Relaxed surfaces of HfSi (Pnma)

Miller indices refer to the conventional cell with roughly a = 6.9 Å, b = 3.8 Å, c = 5.2 Å. A slab's termination, or an adsorbate's site, needn't be the most stable one. Unless it was free, the lattice is the bulk crystal's, which may come from another functional.

A (001) slab (12 Hf and 12 Si atoms), relaxed in r2SCAN:
24
Lattice="3.7664 0 0 0 6.8724 0 0 0 29.3747" pbc="T T F"
Si 0.942 6.654 7.539
Hf 2.825 4.864 7.661
Si 0.942 3.163 8.584
Hf 2.825 1.177 8.825
Si 2.825 3.726 10.177
Hf 0.942 5.646 10.156
Si 2.825 0.301 11.363
Hf 0.942 2.229 11.373
Hf 2.825 4.652 12.738
Si 0.942 6.587 12.812
Si 0.942 3.139 13.947
Hf 2.825 1.215 14.031
Hf 0.942 5.658 15.344
Si 2.825 3.733 15.427
Si 2.825 0.286 16.563
Hf 0.942 2.221 16.637
Hf 2.825 4.644 18.001
Si 0.942 6.572 18.012
Hf 2.825 1.227 19.219
Si 0.942 3.146 19.198
Hf 0.942 5.696 20.55
Si 2.825 3.709 20.791
Hf 0.942 2.008 21.714
Si 2.825 0.219 21.836

A (102) slab (20 Hf and 20 Si atoms), relaxed in r2SCAN:
40
Lattice="3.7664 0 0 0 14.706 0 0 0 25.9248" pbc="T T F"
Si 0.942 12.914 7.361
Si 0.942 9.133 7.629
Hf 0.942 4.745 7.957
Hf 0.942 0.877 8.067
Hf 2.825 7.35 8.287
Hf 2.825 10.941 8.251
Si 2.825 2.844 8.368
Si 2.825 13.778 8.57
Si 0.942 6.418 9.977
Si 0.942 2.773 10.06
Hf 0.942 12.907 10.326
Hf 0.942 9.247 10.374
Hf 2.825 0.923 10.678
Hf 2.825 4.593 10.664
Si 2.825 11.093 10.946
Si 2.825 7.453 11.112
Si 0.942 14.681 12.39
Si 0.942 11.068 12.535
Hf 0.942 2.817 12.776
Hf 0.942 6.5 12.79
Hf 2.825 9.221 13.135
Hf 2.825 12.904 13.149
Si 2.825 4.654 13.389
Si 2.825 1.04 13.535
Si 0.942 8.268 14.813
Si 0.942 4.628 14.979
Hf 0.942 0.092 15.246
Hf 0.942 11.128 15.261
Hf 2.825 2.814 15.599
Hf 2.825 6.474 15.551
Si 2.825 9.303 15.948
Si 2.825 12.948 15.865
Si 0.942 1.944 17.354
Hf 0.942 8.372 17.638
Si 0.942 12.877 17.556
Hf 0.942 4.78 17.673
Hf 2.825 0.138 17.858
Hf 2.825 10.976 17.968
Si 2.825 6.588 18.296
Si 2.825 2.808 18.564

A (112) slab (24 Hf and 24 Si atoms), relaxed in r2SCAN:
48
Lattice="7.8368 0 0 -3.6202 8.4251 0 0 0 25.9734" pbc="T T F"
Hf 3.574 1.333 7.705
Hf 6.421 3.225 7.66
Si 2.508 5.874 7.714
Si -2.152 7.91 7.706
Si 0.875 1.786 7.78
Si 3.939 3.932 7.87
Hf 6.599 0.07 8.291
Hf -0.025 6.455 8.345
Hf 1.773 3.799 9.504
Hf 4.806 5.962 9.48
Si 4.413 0.019 9.819
Si -0.407 2.027 9.917
Si -0.811 4.456 9.911
Si 2.207 6.434 10.042
Hf 1.801 0.546 10.28
Hf 4.807 2.646 10.279
Hf 6.619 0.08 11.603
Hf -0.01 6.414 11.577
Si 2.589 2.601 11.821
Si 5.618 4.616 11.919
Si -2.607 7.028 11.984
Si 4.01 0.612 12.125
Hf -0.005 3.121 12.326
Hf 3.022 5.217 12.296
Hf 4.818 2.679 13.647
Hf 1.791 0.583 13.678
Si 0.803 5.188 13.849
Si 3.8 7.197 13.989
Si 7.032 1.184 14.054
Si 2.224 3.199 14.152
Hf -1.806 5.72 14.371
Hf 1.203 7.811 14.396
Hf 0.006 3.154 15.695
Hf 3.012 5.254 15.693
Si -1.015 7.791 15.931
Si 5.624 1.344 16.063
Si 5.22 3.773 16.057
Si 0.4 5.781 16.154
Hf 3.04 2.001 16.47
Hf 4.223 8.263 16.494
Hf 1.218 7.77 17.629
Hf -1.786 5.73 17.682
Si 0.874 1.868 18.103
Si 3.938 4.014 18.193
Hf 6.229 2.575 18.314
Hf 1.238 4.467 18.269
Si 3.345 6.315 18.267
Si -1.316 8.352 18.26

A (103) slab (28 Hf and 28 Si atoms), relaxed in r2SCAN:
56
Lattice="3.7664 0 0 0 21.2701 0 0 0 26.652" pbc="T T F"
Hf 0.942 20.11 7.744
Hf 0.942 2.728 8.005
Si 2.825 18.331 8.018
Si 2.825 0.787 8.201
Si 0.942 7.129 8.163
Si 0.942 10.915 8.336
Hf 2.825 5.288 8.619
Hf 2.825 8.85 8.985
Hf 0.942 13.485 9.338
Si 2.825 11.632 9.639
Hf 0.942 17.313 9.629
Si 0.942 0.571 9.883
Si 2.825 15.336 9.869
Si 0.942 4.176 10.191
Hf 2.825 19.966 10.311
Hf 2.825 2.294 10.681
Hf 0.942 6.928 10.902
Hf 0.942 10.565 11.278
Si 2.825 5.067 11.439
Si 0.942 15.134 11.563
Si 2.825 8.694 11.678
Si 0.942 18.781 11.879
Hf 2.825 13.224 11.953
Hf 2.825 16.905 12.354
Hf 0.942 0.285 12.586
Hf 0.942 3.931 13.001
Si 2.825 19.703 13.136
Si 0.942 8.483 13.253
Si 2.825 2.035 13.399
Si 0.942 12.086 13.516
Hf 2.825 6.587 13.651
Hf 2.825 10.234 14.066
Hf 0.942 14.884 14.298
Hf 0.942 18.565 14.699
Si 2.825 13.007 14.773
Si 0.942 1.825 14.974
Si 2.825 16.654 15.089
Si 0.942 5.452 15.213
Hf 2.825 21.223 15.374
Hf 2.825 3.59 15.75
Hf 0.942 8.224 15.971
Hf 0.942 11.823 16.341
Si 2.825 6.342 16.461
Si 2.825 9.947 16.769
Si 0.942 16.453 16.783
Hf 2.825 14.476 17.023
Si 0.942 20.156 17.013
Hf 2.825 18.303 17.314
Hf 0.942 1.668 17.667
Hf 0.942 5.231 18.033
Si 2.825 20.874 18.316
Si 2.825 3.389 18.489
Si 0.942 9.731 18.451
Hf 2.825 7.791 18.647
Si 0.942 13.458 18.634
Hf 2.825 11.679 18.908
